Relaxed point defects in BaSr2Mg2Cu2P4 (P-3)

Each is one defect in a periodic cell, named by the atoms that it adds and removes. Nearby atoms may have rearranged, and its site needn't be the most stable one. Unless it was free, the lattice is the bulk crystal's, which may come from another functional.

P in place of one Sr atom (Ba9Cu18Mg18P37Sr17, charge -1), loosely relaxed in r2SCAN:
99
Lattice="10.9696 6.3333 0 0 12.6667 0 0 0 16.1046" pbc="T T T"
Mg 4.883 4.203 0.926
Mg 1.2 6.279 0.929
Mg 8.607 6.294 0.943
Mg 4.838 8.441 0.904
Mg 1.188 10.621 0.934
Mg 8.533 10.565 0.887
Mg 4.875 12.632 0.877
Mg 8.501 14.76 0.904
Mg 1.121 2.021 0.988
P 9.65 8.459 1.597
P 2.482 12.676 1.578
P 9.758 16.819 1.619
P 2.459 4.183 1.691
P 6.075 6.345 1.672
P 2.389 8.4 1.68
P 6.108 10.539 1.676
P 9.727 12.672 1.701
P 6.059 14.724 1.696
Sr 7.316 8.396 3.596
Sr 3.527 2.06 3.673
Ba 0.01 4.075 3.728
Sr 3.664 6.333 3.675
Ba 3.532 10.592 3.652
Sr 7.307 12.642 3.672
Sr 10.942 14.837 3.659
Ba 7.393 16.899 3.685
P 0.544 1.151 4.843
Cu 9.454 8.274 5.715
P 4.874 8.404 5.841
Cu 6.042 10.519 5.832
Cu 2.368 12.636 5.805
Cu 9.81 12.714 5.829
Cu 6.066 14.79 5.834
P 4.889 4.206 5.88
Cu 2.548 4.358 5.889
Cu 6.061 6.332 5.898
P 1.221 6.361 5.87
Cu 2.429 8.446 5.893
P 8.485 10.43 5.858
P 4.819 12.655 5.884
P 8.552 14.736 5.857
Cu 9.797 16.924 5.887
P 8.355 6.26 6.026
P 1.206 10.411 5.992
P 1.601 2.348 6.265
Ba 10.968 6.396 7.962
Sr 3.629 10.541 8.043
Ba 7.323 12.641 8.012
Sr 7.327 16.865 8.044
Ba 3.672 6.342 8.076
Sr 7.279 8.412 8.066
Sr 10.939 10.572 8.066
Sr 10.959 14.78 8.069
Sr 3.796 14.765 8.169
Cu 1.216 2.133 10.188
P 2.422 4.241 10.22
Cu 4.923 4.232 10.236
Cu 1.211 6.308 10.213
P 6.113 6.309 10.24
Cu 8.527 6.305 10.206
P 2.459 8.475 10.236
Cu 4.858 8.46 10.224
P 9.769 8.48 10.205
P 6.068 10.549 10.174
Cu 8.545 10.543 10.208
Cu 1.228 10.56 10.205
P 2.456 12.64 10.204
Cu 4.863 12.601 10.213
P 9.77 12.648 10.185
P 6.142 14.802 10.223
Cu 8.532 14.79 10.209
P 9.737 16.907 10.186
Ba 3.647 2.119 12.376
Sr 0.01 4.212 12.386
Sr 3.645 6.314 12.397
Ba 7.314 8.44 12.376
Sr 3.642 10.547 12.388
Sr 7.315 12.652 12.353
Ba 10.967 14.769 12.372
Sr 7.324 16.885 12.394
Sr 10.967 18.995 12.368
P 8.538 10.6 14.331
P 4.911 12.617 14.327
P 1.161 2.099 14.36
P 4.892 4.24 14.392
P 1.23 6.281 14.392
P 8.547 6.278 14.357
P 4.824 8.432 14.381
P 1.232 10.577 14.354
P 8.478 14.75 14.351
Mg 9.704 8.445 15.149
Mg 6.105 10.53 15.138
Mg 2.454 12.681 15.136
Mg 6.069 14.753 15.149
Mg 2.431 4.162 15.173
Mg 6.115 6.339 15.164
Mg 2.391 8.438 15.165
Mg 9.747 12.672 15.153
Mg 9.752 16.841 15.152

P in place of one Sr atom (Ba9Cu18Mg18P37Sr17, charge -3), loosely relaxed in r2SCAN:
99
Lattice="10.9696 6.3333 0 0 12.6667 0 0 0 16.1046" pbc="T T T"
Mg 4.9 4.24 0.923
Mg 1.217 6.319 0.947
Mg 8.527 6.321 0.934
Mg 8.552 10.575 0.949
Mg 4.877 12.649 0.929
Mg 8.512 14.805 0.927
Mg 1.201 2.133 0.953
Mg 4.858 8.468 0.951
Mg 1.239 10.593 0.953
P 2.49 4.231 1.691
P 6.079 6.376 1.705
P 2.412 8.431 1.715
P 9.721 8.414 1.688
P 6.127 10.557 1.699
P 2.431 12.711 1.704
P 9.733 12.72 1.692
P 6.069 14.756 1.689
P 9.786 16.901 1.705
Sr 3.657 2.119 3.726
Ba 3.664 10.57 3.748
Sr 7.316 12.689 3.733
Sr 10.962 14.786 3.734
Ba 0.008 4.203 3.757
Sr 3.649 6.339 3.76
Sr 10.939 6.409 3.814
Sr 7.369 8.442 3.787
Ba 7.307 16.877 3.758
P 8.441 10.588 5.634
P 1.312 2.063 5.691
P 1.217 6.392 5.775
Cu 9.785 12.661 5.841
Cu 2.405 4.199 5.855
P 4.843 4.191 5.904
Cu 6.092 6.34 5.915
P 8.494 6.33 5.911
Cu 2.404 8.446 5.87
P 4.901 8.432 5.905
P 1.196 10.534 5.889
Cu 6.107 10.538 5.858
Cu 2.456 12.693 5.869
P 4.877 12.695 5.908
Cu 6.064 14.764 5.939
P 8.568 14.771 5.909
Cu 9.757 16.867 5.908
Cu 9.885 8.741 6.237
Sr 3.668 10.563 8.003
Sr 3.532 2.162 8.064
Ba 3.562 6.286 8.05
Ba 10.958 6.404 8.062
Sr 0 8.378 8.069
Sr 7.389 8.471 8.059
Ba 7.465 12.567 8.051
Sr 7.295 16.87 8.056
P 10.239 9.436 8.541
Cu 1.067 2.452 10.002
Cu 8.802 10.572 10.042
P 6.094 6.306 10.235
P 2.458 8.498 10.19
Cu 4.861 8.471 10.177
Cu 1.254 10.572 10.177
P 6.073 10.555 10.175
P 2.465 12.647 10.165
Cu 4.885 12.654 10.153
P 6.108 14.796 10.197
P 9.713 16.889 10.226
Cu 4.887 4.227 10.26
Cu 1.182 6.312 10.252
Cu 8.472 6.25 10.264
Cu 8.523 14.793 10.268
P 2.47 4.315 10.382
P 9.764 12.736 10.405
P 9.699 8.342 10.46
Ba 3.591 2.097 12.317
Sr 3.671 10.578 12.337
Sr 7.341 12.612 12.308
Sr 3.641 6.35 12.363
Ba 0.04 8.489 12.381
Ba 7.271 8.493 12.38
Sr 10.967 10.575 12.367
Sr 0.042 12.67 12.358
Sr 7.3 16.867 12.376
P 1.179 2.123 14.426
P 4.9 4.256 14.395
P 1.238 6.318 14.425
P 8.543 6.307 14.389
P 4.822 8.463 14.415
P 1.257 10.611 14.418
P 8.552 10.595 14.422
P 4.892 12.634 14.39
P 8.494 14.797 14.402
Mg 6.071 14.766 15.149
Mg 2.458 4.219 15.165
Mg 6.089 6.36 15.17
Mg 9.728 8.442 15.167
Mg 2.413 8.451 15.195
Mg 6.111 10.557 15.18
Mg 2.452 12.709 15.185
Mg 9.75 12.701 15.167
Mg 9.77 16.891 15.17

P in place of one Sr atom (Ba9Cu18Mg18P37Sr17, charge -2, atomic moments summing to 0.6 μB), relaxed in r2SCAN:
99
Lattice="10.9696 6.3333 0 0 12.6667 0 0 0 16.1046" pbc="T T T"
Mg 4.882 4.204 0.937
Mg 1.203 6.282 0.938
Mg 8.605 6.295 0.949
Mg 4.839 8.443 0.922
Mg 1.191 10.62 0.934
Mg 8.531 10.568 0.892
Mg 4.881 12.635 0.879
Mg 8.502 14.764 0.906
Mg 1.129 2.016 1.01
P 9.652 8.462 1.592
P 2.493 12.667 1.563
P 9.759 16.818 1.623
P 2.46 4.186 1.695
P 6.078 6.345 1.681
P 2.388 8.404 1.687
P 6.109 10.541 1.682
P 9.724 12.676 1.698
P 6.064 14.727 1.696
Sr 7.329 8.388 3.633
Sr 3.509 2.055 3.708
Ba 0.009 4.098 3.744
Sr 3.663 6.34 3.707
Ba 3.528 10.593 3.68
Sr 7.303 12.643 3.699
Sr 10.946 14.833 3.688
Ba 7.394 16.908 3.711
P 0.616 1.18 4.743
Cu 9.52 8.246 5.696
P 4.876 8.42 5.841
Cu 6.064 10.499 5.831
Cu 2.356 12.619 5.805
Cu 9.789 12.688 5.834
Cu 6.044 14.773 5.834
P 4.883 4.209 5.874
Cu 2.543 4.347 5.9
Cu 6.062 6.328 5.902
P 1.215 6.358 5.873
Cu 2.414 8.433 5.897
P 8.505 10.438 5.857
P 4.818 12.662 5.874
P 8.547 14.734 5.857
Cu 9.776 16.88 5.897
P 1.205 10.417 6.02
P 8.364 6.262 6.055
P 1.538 2.344 6.296
Ba 10.965 6.384 7.952
Sr 7.298 8.415 8.038
Sr 3.63 10.548 8.019
Ba 7.316 12.633 8.004
Sr 7.322 16.864 8.032
Ba 3.678 6.356 8.063
Sr 10.935 10.589 8.064
Sr 3.777 14.773 8.15
Sr 10.956 14.775 8.059
Cu 1.211 2.135 10.175
P 2.42 4.239 10.21
Cu 4.922 4.238 10.224
Cu 1.218 6.318 10.209
P 6.111 6.308 10.245
Cu 8.532 6.312 10.203
P 2.456 8.472 10.234
Cu 4.859 8.468 10.216
P 9.763 8.475 10.21
P 6.065 10.546 10.182
Cu 8.547 10.546 10.205
Cu 1.231 10.566 10.199
P 2.453 12.638 10.208
Cu 4.864 12.611 10.21
P 9.766 12.646 10.192
P 6.134 14.797 10.217
Cu 8.526 14.796 10.205
P 9.731 16.9 10.193
Sr 7.314 12.655 12.337
Sr 10.966 18.994 12.35
Ba 3.642 2.122 12.357
Sr 0.01 4.207 12.37
Sr 3.648 6.317 12.381
Ba 7.309 8.439 12.362
Sr 3.644 10.545 12.373
Ba 10.964 14.775 12.36
Sr 7.327 16.886 12.379
P 1.232 10.574 14.349
P 8.537 10.602 14.331
P 4.914 12.621 14.32
P 8.479 14.751 14.349
P 1.163 2.1 14.354
P 4.89 4.241 14.391
P 1.231 6.281 14.392
P 8.545 6.281 14.359
P 4.824 8.431 14.387
Mg 9.709 8.446 15.149
Mg 6.103 10.53 15.141
Mg 2.456 12.68 15.131
Mg 6.07 14.757 15.149
Mg 2.429 4.161 15.179
Mg 6.113 6.338 15.171
Mg 2.391 8.438 15.17
Mg 9.749 12.675 15.153
Mg 9.752 16.844 15.152

P in place of one Mg atom (Ba9Cu18Mg17P37Sr18, charge +1), loosely relaxed in r2SCAN:
99
Lattice="10.9696 6.3333 0 0 12.6667 0 0 0 16.1046" pbc="T T T"
Mg 1.236 2.146 0.904
Mg 4.863 4.229 0.901
Mg 1.221 6.304 0.929
Mg 8.533 6.309 0.931
Mg 4.814 8.47 0.897
Mg 1.276 10.539 0.902
Mg 8.564 10.608 0.9
Mg 8.532 14.756 0.905
P 4.87 12.66 1.107
P 2.487 4.209 1.724
P 6.079 6.384 1.714
P 2.412 8.41 1.719
P 9.727 8.409 1.719
P 6.024 10.748 1.688
P 2.638 12.697 1.698
P 9.733 12.701 1.723
P 5.979 14.571 1.727
P 9.806 16.892 1.718
Ba 0.008 4.213 3.742
Sr 10.968 14.773 3.731
Sr 3.641 2.12 3.805
Sr 3.653 6.34 3.753
Sr 10.949 6.334 3.822
Sr 7.315 8.426 3.792
Ba 3.647 10.524 3.795
Sr 7.333 12.667 3.825
Ba 7.313 16.869 3.763
P 1.242 2.1 5.9
Cu 2.445 4.202 5.9
P 4.856 4.191 5.886
Cu 6.098 6.34 5.894
P 8.512 6.341 5.873
P 1.199 6.35 5.893
Cu 2.399 8.434 5.902
P 4.905 8.427 5.898
Cu 9.723 8.444 5.896
P 1.193 10.52 5.895
Cu 6.108 10.517 5.9
P 8.513 10.517 5.886
Cu 2.443 12.68 5.898
P 4.858 12.684 5.889
Cu 9.767 12.685 5.898
Cu 6.063 14.775 5.9
P 8.559 14.767 5.897
Cu 9.762 16.845 5.896
Sr 10.966 10.559 8.047
Sr 7.312 4.221 8.052
Ba 3.658 6.334 8.058
Ba 10.959 6.331 8.066
Sr 0.001 8.439 8.081
Sr 7.314 8.438 8.085
Sr 3.657 10.56 8.057
Ba 7.306 12.664 8.068
Sr 3.66 14.767 8.088
Cu 1.194 2.142 10.208
P 2.398 4.245 10.185
Cu 4.917 4.237 10.207
Cu 1.208 6.321 10.21
P 6.115 6.314 10.229
Cu 8.521 6.315 10.228
P 2.45 8.468 10.212
Cu 4.869 8.458 10.208
P 9.767 8.475 10.229
P 6.074 10.542 10.163
Cu 1.236 10.558 10.209
Cu 8.569 10.551 10.208
P 2.441 12.648 10.185
Cu 4.862 12.644 10.234
P 9.778 12.649 10.211
P 6.116 14.823 10.185
Cu 8.521 14.819 10.209
P 9.72 16.898 10.217
Ba 3.639 2.153 12.318
Sr 3.65 10.535 12.316
Sr 7.348 12.666 12.292
Sr 0.002 4.223 12.385
Sr 3.66 6.335 12.362
Ba 7.303 8.468 12.384
Sr 0.015 12.66 12.375
Ba 10.965 14.794 12.379
Sr 7.318 16.884 12.394
P 4.918 12.626 13.98
P 1.204 2.088 14.423
P 4.914 4.229 14.423
P 1.238 6.293 14.398
P 8.553 6.3 14.402
P 4.844 8.464 14.414
P 1.266 10.602 14.419
P 8.544 10.589 14.418
P 8.477 14.781 14.427
Mg 6.042 10.669 15.084
Mg 2.618 12.677 15.09
Mg 6.011 14.636 15.097
Mg 2.459 4.207 15.156
Mg 6.101 6.358 15.166
Mg 2.418 8.427 15.153
Mg 9.739 8.432 15.168
Mg 9.759 12.689 15.154
Mg 9.778 16.882 15.171

Ba in place of one P atom (Ba10Cu18Mg18P35Sr18, charge +1), relaxed in r2SCAN:
99
Lattice="10.9696 6.3333 0 0 12.6667 0 0 0 16.1046" pbc="T T T"
Mg 7.171 12.658 0.208
Mg 1.151 1.864 0.927
Mg 1.24 6.268 0.935
Mg 8.461 6.289 0.944
Mg 1.203 10.752 0.858
Mg 4.874 4.251 0.952
Mg 4.802 8.427 0.961
Mg 8.642 10.366 0.998
Mg 8.676 14.948 0.986
Ba 4.156 12.736 1.499
P 2.464 4.057 1.7
P 6.029 6.366 1.733
P 9.736 8.299 1.747
P 2.35 8.479 1.686
P 6.217 10.505 1.686
P 9.651 12.668 1.653
P 6.245 14.806 1.667
P 9.837 16.971 1.729
Ba 7.324 4.256 3.776
Sr 3.633 6.35 3.777
Sr 10.942 6.325 3.837
Sr 7.304 8.421 3.768
Ba 10.967 10.498 3.754
Sr 7.334 12.673 3.838
Sr 10.958 14.797 3.757
Ba 3.638 10.43 3.864
Sr 3.638 2.296 3.995
Cu 2.429 12.712 5.75
P 4.849 12.703 5.794
P 1.165 6.359 5.892
Cu 6.089 6.366 5.933
P 8.493 6.37 5.933
Cu 2.351 8.427 5.928
P 4.884 8.438 5.947
Cu 9.698 8.457 5.932
P 1.17 10.516 5.941
Cu 6.106 10.527 5.907
P 8.494 10.53 5.901
Cu 9.75 12.681 5.905
Cu 6.083 14.797 5.919
P 8.545 14.78 5.921
Cu 9.742 16.857 5.927
P 1.207 2.143 5.99
P 4.851 4.236 5.958
Cu 2.384 4.256 5.96
Sr 3.594 10.581 8.044
Sr 3.6 2.108 8.089
Sr 7.286 4.24 8.069
Ba 10.959 6.337 8.074
Ba 3.614 6.352 8.094
Sr 7.284 8.448 8.099
Sr 10.917 10.56 8.076
Ba 7.269 12.672 8.063
Sr 10.929 14.782 8.1
Cu 1.158 2.148 10.232
P 2.363 4.235 10.222
Cu 4.867 4.229 10.22
Cu 1.158 6.309 10.221
P 6.07 6.32 10.24
Cu 8.474 6.314 10.23
P 2.407 8.476 10.236
Cu 4.819 8.481 10.222
P 9.717 8.48 10.237
Cu 1.205 10.553 10.24
P 6.024 10.567 10.215
Cu 8.512 10.561 10.221
P 2.417 12.647 10.233
Cu 4.818 12.645 10.214
P 9.712 12.642 10.223
P 6.069 14.809 10.226
Cu 8.466 14.809 10.221
P 9.673 16.891 10.229
Ba 3.61 2.123 12.347
Sr 3.609 6.328 12.347
Sr 10.902 6.327 12.318
Sr 3.612 10.539 12.348
Sr 7.261 4.233 12.368
Ba 7.264 8.448 12.375
Sr 10.923 10.558 12.36
Sr 7.256 12.661 12.351
Ba 10.909 14.744 12.357
P 1.078 2.117 14.337
P 1.164 10.553 14.292
P 4.822 4.298 14.389
P 1.251 6.263 14.405
P 8.475 6.28 14.405
P 4.743 8.4 14.395
P 8.447 10.642 14.507
P 4.88 12.632 14.459
P 8.424 14.694 14.494
Mg 2.31 12.669 14.907
Mg 9.859 12.655 15.147
Mg 5.958 14.907 15.132
Mg 2.398 4.127 15.192
Mg 6.04 6.358 15.189
Mg 2.34 8.449 15.173
Mg 9.678 8.387 15.178
Mg 5.956 10.406 15.151
Mg 9.734 16.898 15.157

Ba in place of one P atom (Ba10Cu18Mg18P35Sr18, charge +3), loosely relaxed in r2SCAN:
99
Lattice="10.9696 6.3333 0 0 12.6667 0 0 0 16.1046" pbc="T T T"
Mg 7.225 12.664 0.17
Mg 1.095 1.958 0.919
Mg 4.877 4.25 0.942
Mg 1.24 6.275 0.941
Mg 8.452 6.292 0.945
Mg 4.807 8.436 0.942
Mg 1.161 10.686 0.897
Mg 8.648 10.381 1.007
Mg 8.682 14.944 0.988
Ba 4.187 12.721 1.345
P 2.464 4.066 1.722
P 6.018 6.374 1.739
P 2.366 8.478 1.704
P 6.214 10.55 1.688
P 9.657 12.675 1.655
P 6.247 14.773 1.651
P 9.714 8.312 1.767
P 9.805 16.97 1.753
Ba 7.305 4.246 3.781
Sr 3.632 6.337 3.782
Sr 7.3 8.421 3.766
Ba 10.948 10.53 3.769
Sr 7.348 12.671 3.842
Sr 10.947 14.8 3.766
Sr 10.892 6.329 3.858
Ba 3.633 10.388 3.912
Sr 3.634 2.329 4.038
P 4.827 12.698 5.787
P 1.215 2.112 5.934
P 1.165 6.356 5.896
Cu 6.09 6.359 5.929
P 8.49 6.361 5.923
Cu 2.35 8.411 5.949
P 4.887 8.425 5.931
Cu 9.686 8.452 5.932
P 1.172 10.522 5.924
Cu 6.11 10.515 5.906
P 8.494 10.525 5.905
Cu 2.421 12.685 5.871
Cu 9.744 12.686 5.914
Cu 6.08 14.789 5.923
P 8.541 14.774 5.919
Cu 9.732 16.856 5.931
P 4.852 4.23 5.952
Cu 2.382 4.261 5.966
Sr 3.62 2.118 8.115
Sr 7.286 4.231 8.073
Ba 3.623 6.345 8.095
Ba 10.937 6.334 8.091
Sr 7.284 8.444 8.102
Sr 3.616 10.554 8.076
Sr 10.916 10.56 8.074
Ba 7.266 12.665 8.066
Sr 10.923 14.776 8.105
Cu 1.157 2.146 10.226
P 2.363 4.233 10.212
Cu 4.873 4.232 10.217
Cu 1.16 6.309 10.214
P 6.07 6.32 10.237
Cu 8.465 6.314 10.22
P 2.406 8.474 10.225
Cu 4.826 8.47 10.221
P 9.718 8.482 10.236
Cu 1.203 10.553 10.229
P 6.027 10.564 10.217
Cu 8.515 10.56 10.22
P 2.414 12.647 10.244
Cu 4.82 12.644 10.222
P 9.714 12.644 10.226
P 6.072 14.808 10.224
Cu 8.47 14.805 10.219
P 9.675 16.888 10.23
Ba 3.622 2.137 12.333
Sr 3.612 6.332 12.342
Sr 10.87 6.326 12.295
Sr 3.62 10.523 12.325
Sr 7.268 12.665 12.327
Sr 7.266 4.232 12.359
Ba 7.267 8.448 12.364
Sr 10.928 10.567 12.351
Ba 10.918 14.749 12.352
P 1.167 10.55 14.344
P 1.089 2.121 14.375
P 4.829 4.297 14.388
P 1.263 6.267 14.408
P 8.474 6.285 14.404
P 4.752 8.412 14.389
P 4.904 12.647 14.441
P 8.455 10.646 14.511
P 8.445 14.692 14.492
Mg 2.274 12.669 14.84
Mg 5.976 10.406 15.137
Mg 9.881 12.658 15.142
Mg 5.997 14.928 15.113
Mg 2.415 4.152 15.191
Mg 6.039 6.363 15.182
Mg 2.357 8.439 15.18
Mg 9.657 8.387 15.178
Mg 9.718 16.906 15.163

Ba in place of one P atom (Ba10Cu18Mg18P35Sr18, charge +5), loosely relaxed in r2SCAN:
99
Lattice="10.9696 6.3333 0 0 12.6667 0 0 0 16.1046" pbc="T T T"
Mg 8.525 6.317 0.841
Mg 1.192 2.133 0.87
Mg 4.903 4.242 0.867
Mg 1.227 6.321 0.87
Mg 4.868 8.458 0.87
Mg 1.229 10.581 0.87
Mg 8.566 10.57 0.873
Mg 4.875 12.641 0.914
Mg 8.515 14.801 0.876
P 2.478 4.246 1.654
P 6.07 6.374 1.656
P 2.418 8.423 1.673
P 9.728 8.421 1.654
P 6.144 10.564 1.722
P 2.425 12.714 1.724
P 9.765 12.713 1.659
P 6.066 14.738 1.719
P 9.79 16.888 1.653
Sr 3.563 2.266 3.488
Sr 10.879 6.341 3.529
Sr 7.347 8.383 3.527
Sr 7.513 12.674 3.507
Ba 0.024 4.219 3.634
Ba 7.346 4.269 3.578
Sr 3.654 6.336 3.645
Sr -0.001 8.44 3.622
Ba 3.595 10.433 3.557
Cu 1.816 12.648 5.82
P 1.276 2.155 5.899
Cu 2.444 4.23 5.88
P 4.818 4.168 5.882
P 1.222 6.348 5.894
P 8.52 6.344 5.871
Cu 6.161 6.36 5.887
Cu 2.398 8.412 5.882
P 4.845 8.426 5.91
Cu 9.682 8.413 5.874
Cu 6.424 10.021 5.875
P 1.2 10.465 5.892
P 8.59 10.568 5.867
Cu 9.826 12.689 5.854
P 8.62 14.74 5.868
Cu 6.388 15.208 5.88
Cu 9.729 16.908 5.874
Ba 4.748 12.584 6.45
Sr 0.011 4.235 8.095
Ba 3.658 6.319 8.113
Sr -0.001 8.431 8.132
Sr 7.352 4.29 8.177
Ba 10.884 6.331 8.173
Sr 7.35 8.37 8.223
Ba 7.619 12.661 8.216
Sr 3.487 2.411 8.332
Sr 3.463 10.2 8.337
Cu 4.863 12.647 10.003
P 6.041 10.571 10.068
P 2.491 12.64 10.071
P 6.094 14.792 10.087
Cu 1.154 2.154 10.275
P 2.376 4.272 10.291
Cu 4.939 4.256 10.279
Cu 1.204 6.315 10.295
P 6.111 6.312 10.277
Cu 8.519 6.318 10.323
P 2.417 8.405 10.323
Cu 4.879 8.402 10.293
P 9.765 8.483 10.255
Cu 8.594 10.531 10.271
Cu 1.184 10.552 10.287
P 9.804 12.646 10.281
Cu 8.524 14.842 10.275
P 9.719 16.896 10.27
Sr 7.313 4.234 12.447
Sr 3.649 6.329 12.445
Sr 10.964 6.341 12.429
Ba 7.295 8.483 12.419
Sr 3.658 10.564 12.421
Sr 7.299 12.667 12.402
Ba 3.66 14.761 12.39
Sr 0.009 4.237 12.461
Ba 10.964 14.786 12.451
P 1.186 2.112 14.377
P 4.902 4.24 14.375
P 1.24 6.306 14.396
P 8.544 6.309 14.356
P 4.836 8.468 14.381
P 1.25 10.611 14.378
P 8.551 10.604 14.382
P 4.891 12.626 14.39
P 8.468 14.782 14.386
Mg 2.461 4.21 15.129
Mg 6.089 6.361 15.126
Mg 9.731 8.443 15.132
Mg 2.42 8.452 15.129
Mg 9.754 12.7 15.139
Mg 9.765 16.883 15.13
Mg 6.115 10.555 15.158
Mg 2.451 12.7 15.154
Mg 6.06 14.756 15.157

Ba in place of one P atom (Ba10Cu18Mg18P35Sr18, charge -1), relaxed in r2SCAN:
99
Lattice="10.9696 6.3333 0 0 12.6667 0 0 0 16.1046" pbc="T T T"
Mg 1.21 2.137 0.9
Mg 4.902 4.24 0.9
Mg 1.225 6.316 0.905
Mg 8.534 6.31 0.91
Mg 4.854 8.459 0.905
Mg 1.24 10.575 0.902
Mg 8.56 10.584 0.905
Mg 4.875 12.652 0.929
Mg 8.511 14.803 0.904
P 2.483 4.235 1.679
P 6.077 6.371 1.678
P 2.408 8.41 1.676
P 9.739 8.433 1.674
P 6.141 10.55 1.664
P 2.415 12.714 1.652
P 9.755 12.722 1.681
P 6.075 14.765 1.656
P 9.795 16.884 1.687
Sr 10.938 6.352 3.625
Sr 7.342 8.414 3.589
Ba 3.608 10.492 3.616
Sr 7.385 12.694 3.633
Sr 3.652 2.17 3.652
Ba 7.32 4.233 3.721
Ba 0.033 4.262 3.723
Sr 3.67 6.347 3.731
Sr 0.016 8.464 3.716
Cu 6.475 10.019 5.839
Cu 1.949 12.725 5.772
P 1.238 2.188 5.921
Cu 2.494 4.248 5.902
P 4.899 4.276 5.887
P 1.222 6.391 5.89
Cu 6.113 6.417 5.897
P 8.528 6.392 5.867
Cu 2.432 8.468 5.915
P 4.876 8.452 5.932
Cu 9.712 8.465 5.903
P 1.252 10.549 5.944
P 8.613 10.591 5.876
Cu 9.785 12.763 5.901
Cu 6.213 14.947 5.869
P 8.631 14.861 5.883
Cu 9.828 16.918 5.894
Ba 4.769 12.202 6.196
Sr 7.325 4.234 8.046
Sr -0.001 4.247 8.094
Ba 3.651 6.319 8.095
Ba 10.932 6.354 8.123
Ba 7.4 12.699 8.138
Sr 10.948 14.774 8.104
Sr 3.625 2.24 8.18
Sr 7.336 8.417 8.198
Sr 3.521 10.33 8.349
Cu 4.808 12.624 9.981
P 6.107 14.819 10.233
Cu 1.191 2.125 10.263
P 2.396 4.233 10.263
Cu 4.935 4.238 10.263
Cu 1.196 6.307 10.27
P 6.11 6.306 10.262
Cu 8.519 6.307 10.262
P 2.421 8.419 10.331
Cu 4.879 8.419 10.303
P 9.765 8.484 10.28
P 6.064 10.545 10.286
Cu 1.168 10.565 10.288
Cu 8.544 10.555 10.261
P 2.396 12.641 10.305
P 9.764 12.646 10.26
Cu 8.503 14.822 10.253
P 9.7 16.895 10.269
Sr 7.262 12.662 12.342
Sr 7.312 4.221 12.402
Sr 3.647 6.318 12.395
Sr 10.956 6.341 12.401
Ba 7.317 8.438 12.406
Sr 3.655 10.581 12.382
Sr 10.963 10.553 12.4
Ba 3.669 14.744 12.353
Ba 10.947 14.77 12.397
P 1.18 2.128 14.39
P 4.899 4.253 14.382
P 1.231 6.295 14.395
P 8.547 6.295 14.41
P 4.83 8.451 14.392
P 1.237 10.584 14.389
P 8.558 10.597 14.395
P 4.887 12.627 14.397
P 8.484 14.786 14.392
Mg 2.462 4.212 15.151
Mg 6.088 6.358 15.159
Mg 2.414 8.437 15.152
Mg 9.735 8.442 15.16
Mg 6.112 10.547 15.161
Mg 2.433 12.692 15.156
Mg 9.747 12.699 15.156
Mg 6.068 14.763 15.156
Mg 9.771 16.875 15.165

Ba in place of one P atom (Ba10Cu18Mg18P35Sr18, charge +2, atomic moments summing to 0.3 μB), relaxed in r2SCAN:
99
Lattice="10.9696 6.3333 0 0 12.6667 0 0 0 16.1046" pbc="T T T"
Mg 7.179 12.662 0.185
Mg 1.134 1.896 0.899
Mg 4.872 4.25 0.944
Mg 1.241 6.274 0.933
Mg 8.462 6.291 0.942
Mg 4.801 8.432 0.946
Mg 1.191 10.734 0.853
Mg 8.649 10.374 0.999
Mg 8.681 14.948 0.981
Ba 4.146 12.738 1.485
P 2.46 4.059 1.71
P 6.023 6.373 1.737
P 2.357 8.484 1.692
P 6.221 10.528 1.682
P 9.655 12.674 1.654
P 6.253 14.791 1.653
P 9.83 16.972 1.737
P 9.738 8.306 1.755
Ba 7.319 4.249 3.776
Sr 3.631 6.342 3.779
Sr 10.946 6.332 3.842
Sr 7.31 8.419 3.764
Ba 10.957 10.516 3.76
Sr 7.338 12.672 3.837
Sr 10.953 14.802 3.757
Ba 3.625 10.418 3.9
Sr 3.621 2.297 4.032
Cu 2.43 12.699 5.823
P 4.846 12.697 5.797
P 1.167 6.358 5.893
Cu 6.095 6.361 5.932
P 8.497 6.364 5.922
Cu 2.347 8.416 5.946
P 4.89 8.428 5.94
Cu 9.695 8.452 5.934
P 1.169 10.516 5.936
Cu 6.109 10.517 5.907
P 8.495 10.526 5.899
Cu 9.749 12.684 5.91
Cu 6.084 14.791 5.92
P 8.545 14.776 5.915
Cu 9.739 16.859 5.928
P 1.207 2.135 5.98
P 4.855 4.232 5.951
Cu 2.383 4.261 5.967
Sr 3.609 2.112 8.105
Sr 7.288 4.234 8.07
Ba 3.621 6.347 8.097
Ba 10.95 6.334 8.083
Sr 7.286 8.444 8.102
Sr 3.605 10.568 8.061
Sr 10.916 10.558 8.078
Ba 7.271 12.668 8.065
Sr 10.924 14.78 8.106
Cu 1.158 2.146 10.227
P 2.365 4.233 10.217
Cu 4.87 4.23 10.218
Cu 1.159 6.307 10.216
P 6.071 6.319 10.24
Cu 8.472 6.313 10.223
P 2.407 8.475 10.227
Cu 4.821 8.477 10.221
P 9.717 8.481 10.234
Cu 1.205 10.552 10.232
P 6.024 10.565 10.218
Cu 8.513 10.561 10.22
P 2.417 12.646 10.236
Cu 4.819 12.643 10.217
P 9.712 12.642 10.22
P 6.07 14.809 10.226
Cu 8.466 14.807 10.219
P 9.672 16.89 10.227
Ba 3.611 2.129 12.344
Sr 3.608 6.328 12.344
Sr 10.892 6.327 12.311
Sr 3.608 10.534 12.342
Sr 7.26 12.663 12.344
Sr 7.263 4.232 12.364
Ba 7.266 8.447 12.368
Sr 10.924 10.563 12.352
Ba 10.909 14.742 12.351
P 1.078 2.121 14.334
P 1.161 10.55 14.293
P 4.821 4.298 14.387
P 1.253 6.265 14.405
P 8.473 6.283 14.402
P 4.744 8.405 14.388
P 8.447 10.645 14.509
P 4.893 12.641 14.482
P 8.431 14.695 14.489
Mg 2.289 12.667 14.919
Mg 5.96 10.405 15.146
Mg 9.864 12.659 15.143
Mg 5.974 14.92 15.124
Mg 2.4 4.137 15.185
Mg 6.038 6.361 15.183
Mg 2.342 8.448 15.17
Mg 9.67 8.39 15.172
Mg 9.729 16.901 15.152
